Relaxed structures: Fm-3m TaC(100) on F-43m BeSe(100)

5 cells of TaC(100) on 4 of BeSe(100), with [031] along [01-1]; the film is strained by +3.5% and +3.5% in the plane and −0.9% along its normal. The learned potential PET-MAD placed the film on the substrate, for up to three pairs of terminations. DFT then relaxed up to 6 Å on each side of the interface, with the rest of the substrate held and the rest of the film rigid, and the same atoms of each slab alone.

The interface (28 Be, 30 C, 28 Se and 30 Ta atoms), relaxed in r2SCAN+rVV10:
116
Lattice="0 7.291 0 -7.291 0 0 0 0 43.2" pbc="T T F"
Be -5.456 1.825 6.91
Be -1.81 5.47 6.91
Se -1.823 0.169 6.985
Se -1.821 3.479 6.985
Se -5.468 3.814 6.985
Se -5.467 7.125 6.985
Be -7.29 0 8.321
Be -3.644 3.646 8.321
Be 0.001 3.641 8.323
Be -3.645 7.287 8.323
Se -7.284 1.82 9.63
Se -3.651 1.821 9.627
Se -3.639 5.465 9.63
Se -0.005 5.467 9.627
Be -5.468 1.823 10.916
Be -1.823 1.823 10.906
Be -5.468 5.469 10.906
Be -1.822 5.468 10.916
Se -5.468 0 12.19
Se -1.823 0 12.19
Se -5.468 3.646 12.19
Se -1.823 3.646 12.19
Be -3.646 0 13.479
Be 0 0 13.479
Be -3.646 3.646 13.479
Be 0 3.646 13.479
Se -3.646 1.823 14.768
Se 0 1.823 14.768
Se -3.646 5.468 14.768
Se 0 5.468 14.768
Be -5.468 1.823 16.057
Be -1.823 1.823 16.057
Be -5.468 5.468 16.057
Be -1.823 5.468 16.057
Se -5.468 0 17.346
Se -1.823 0 17.346
Se -5.468 3.646 17.346
Se -1.823 3.646 17.346
Be -7.282 3.649 18.627
Be -3.639 3.662 18.636
Be -3.655 7.268 18.644
Be -0.007 7.29 18.625
Se -7.258 1.825 19.898
Se -3.629 1.825 19.877
Se -0.024 5.471 19.924
Se -3.677 5.454 20.006
Be -1.797 1.692 21.151
Be -5.424 1.956 21.194
Be -1.822 5.329 21.27
Be -5.552 5.561 21.292
Se -5.245 0.261 22.548
Se -2.059 3.372 22.532
Se -1.485 7.156 22.482
Se -5.715 3.766 22.564
Be -3.278 0.424 23.498
Be -0.197 2.732 23.457
C -0.104 2.087 25.118
C -3.098 0.584 25.217
Ta -5.297 1.205 25.325
Ta -2.358 2.956 25.312
C -4.445 3.564 25.318
C -1.608 5.01 25.258
C -5.974 6.397 25.255
Ta -0.901 7.055 25.309
Ta -6.542 4.317 25.368
Ta -3.8 5.678 25.438
Ta -3.009 0.65 27.43
C -5.236 1.324 27.441
Ta -0.134 2.056 27.401
C -2.313 2.809 27.444
C -0.871 7.164 27.433
Ta -4.52 3.449 27.502
C -6.673 4.247 27.462
Ta -1.544 4.948 27.486
C -3.767 5.711 27.466
Ta -6.01 6.484 27.497
Ta -5.247 1.326 29.641
C -0.128 2.059 29.649
Ta -2.302 2.765 29.64
Ta -6.694 4.236 29.646
Ta -0.847 7.179 29.635
C -3.041 0.598 29.662
C -4.495 3.52 29.682
C -1.589 4.978 29.678
Ta -3.763 5.715 29.653
C -5.955 6.429 29.681
Ta -3.041 0.6 31.862
C -5.228 1.329 31.862
Ta -0.124 2.058 31.862
C -2.311 2.787 31.862
Ta -4.499 3.516 31.862
C -6.686 4.245 31.862
Ta -1.582 4.975 31.862
C -3.77 5.704 31.862
Ta -5.957 6.433 31.862
C -0.853 7.162 31.862
Ta -5.227 1.328 34.02
Ta -2.31 2.786 34.02
Ta -6.685 4.244 34.02
Ta -3.769 5.702 34.02
Ta -0.852 7.16 34.02
C -3.04 0.6 34.087
C -0.124 2.058 34.087
C -4.498 3.516 34.087
C -1.582 4.974 34.087
C -5.957 6.433 34.087
Ta -3.037 0.603 36.126
Ta -0.12 2.061 36.126
Ta -4.495 3.519 36.126
Ta -1.578 4.977 36.126
Ta -5.953 6.436 36.126
C -5.224 1.329 36.329
C -2.308 2.787 36.329
C -6.682 4.245 36.329
C -3.766 5.703 36.329
C -0.85 7.161 36.329

The strained slab of Fm-3m TaC(100) alone (30 C and 30 Ta atoms), relaxed in r2SCAN+rVV10:
60
Lattice="0 7.291 0 -7.291 0 0 0 0 25.6" pbc="T T F"
C -3.041 0.588 7.257
C -0.125 2.046 7.257
C -4.499 3.504 7.257
C -1.583 4.962 7.257
C -5.957 6.42 7.257
Ta -5.228 1.317 7.424
Ta -2.312 2.775 7.424
Ta -6.687 4.233 7.424
Ta -3.77 5.692 7.424
Ta -0.854 7.15 7.424
Ta -3.041 0.588 9.527
C -5.229 1.317 9.469
Ta -0.125 2.046 9.527
C -2.312 2.775 9.469
Ta -4.499 3.504 9.527
C -6.687 4.233 9.469
Ta -1.583 4.962 9.527
C -3.77 5.691 9.469
Ta -5.958 6.42 9.527
C -0.854 7.149 9.469
C -3.042 0.588 11.715
Ta -5.229 1.317 11.676
C -0.125 2.046 11.715
Ta -2.312 2.775 11.676
C -4.5 3.505 11.715
Ta -6.687 4.234 11.676
C -1.583 4.963 11.715
Ta -3.771 5.692 11.676
C -5.958 6.421 11.715
Ta -0.854 7.15 11.676
Ta -3.041 0.588 13.899
C -5.228 1.317 13.899
Ta -0.125 2.046 13.899
C -2.312 2.775 13.899
Ta -4.499 3.504 13.899
C -6.687 4.233 13.899
Ta -1.583 4.962 13.899
C -3.77 5.692 13.899
Ta -5.957 6.421 13.899
C -0.854 7.15 13.899
C -3.041 0.588 16.124
Ta -5.227 1.315 16.058
C -0.124 2.046 16.124
Ta -2.311 2.774 16.058
C -4.499 3.504 16.124
Ta -6.686 4.232 16.058
C -1.582 4.962 16.124
Ta -3.769 5.69 16.058
C -5.957 6.42 16.124
Ta -0.853 7.148 16.058
Ta -3.037 0.591 18.163
Ta -0.121 2.049 18.163
Ta -4.495 3.507 18.163
Ta -1.579 4.965 18.163
Ta -5.954 6.423 18.163
C -5.225 1.317 18.366
C -2.308 2.775 18.366
C -6.683 4.233 18.366
C -3.766 5.691 18.366
C -0.85 7.149 18.366

The interface (28 Be, 30 C, 28 Se and 30 Ta atoms), relaxed in r2SCAN+rVV10:
116
Lattice="0 7.291 0 -7.291 0 0 0 0 46.08" pbc="T T F"
Se -5.472 -0.001 6.973
Se -1.826 3.645 6.973
Be -3.177 3.644 8.521
Be -0.479 3.645 8.523
Be -6.823 7.29 8.521
Be -4.125 7.29 8.523
Se -3.649 1.822 9.679
Se 0 1.821 9.677
Se -3.645 5.466 9.677
Se -0.004 5.468 9.679
Be -5.47 1.847 10.979
Be -1.824 1.795 10.974
Be -5.47 5.441 10.974
Be -1.825 5.493 10.979
Se -1.822 3.642 12.246
Se -5.468 7.287 12.246
Se -1.822 0 12.268
Se -5.468 3.645 12.268
Be -3.646 0 13.536
Be 0 0 13.536
Be -3.646 3.646 13.536
Be 0 3.646 13.536
Se -3.646 1.823 14.825
Se 0 1.823 14.825
Se -3.646 5.468 14.825
Se 0 5.468 14.825
Be -5.468 1.823 16.114
Be -1.823 1.823 16.114
Be -5.468 5.468 16.114
Be -1.823 5.468 16.114
Se -5.468 0 17.403
Se -1.823 0 17.403
Se -5.468 3.646 17.403
Se -1.823 3.646 17.403
Be -3.646 0 18.692
Be 0 0 18.692
Be -3.646 3.646 18.692
Be 0 3.646 18.692
Se -7.287 1.813 19.993
Se -3.65 1.816 19.973
Se -7.286 5.475 19.972
Se -3.649 5.479 19.993
Be -5.445 1.81 21.282
Be -1.845 1.808 21.254
Be -5.491 5.482 21.282
Be -1.8 5.485 21.254
Se -1.82 3.647 22.514
Se -5.47 0.001 22.632
Se -1.824 0 22.593
Se -5.465 3.646 22.564
Be -0.024 0.531 23.745
Be -0.022 3.228 23.672
Be -3.616 4.068 23.672
Be -3.625 6.761 23.743
Se -0.024 1.936 25.282
Se -3.62 5.358 25.283
C -1.799 0.023 28.046
C -3.276 2.932 28.035
C -0.319 4.407 28.034
C -6.145 1.46 28.104
C -4.74 5.881 28.106
Ta -4.01 0.766 28.218
Ta -1.078 2.186 28.16
Ta -5.443 3.67 28.215
Ta -2.518 5.156 28.161
Ta -6.877 6.574 28.218
Ta -1.797 0.026 30.302
C -3.993 0.762 30.263
Ta -6.198 1.506 30.318
C -1.067 2.207 30.251
Ta -3.21 2.945 30.294
C -5.443 3.67 30.261
Ta -0.387 4.393 30.295
C -2.528 5.133 30.25
Ta -4.688 5.835 30.319
C -6.894 6.579 30.263
C -1.797 0.026 32.501
Ta -3.967 0.748 32.469
C -6.166 1.479 32.506
Ta -1.077 2.221 32.46
C -3.261 2.94 32.496
Ta -5.442 3.667 32.463
C -0.335 4.401 32.497
Ta -2.521 5.121 32.46
C -4.718 5.859 32.507
Ta -6.916 6.593 32.47
Ta -1.797 0.025 34.687
C -3.985 0.754 34.687
Ta -6.172 1.483 34.687
C -1.068 2.212 34.687
Ta -3.256 2.941 34.687
C -5.443 3.67 34.687
Ta -0.339 4.399 34.687
C -2.526 5.128 34.687
Ta -4.714 5.858 34.687
C -6.901 6.587 34.687
Ta -3.984 0.752 36.845
Ta -1.067 2.211 36.845
Ta -5.442 3.669 36.845
Ta -2.525 5.127 36.845
Ta -6.9 6.585 36.845
C -1.797 0.025 36.911
C -6.171 1.483 36.911
C -3.255 2.941 36.911
C -0.339 4.399 36.911
C -4.713 5.858 36.911
Ta -1.793 0.028 38.95
Ta -6.168 1.486 38.95
Ta -3.252 2.944 38.95
Ta -0.335 4.402 38.95
Ta -4.71 5.86 38.95
C -3.981 0.753 39.154
C -1.065 2.212 39.154
C -5.439 3.67 39.154
C -2.523 5.128 39.154
C -6.897 6.586 39.154
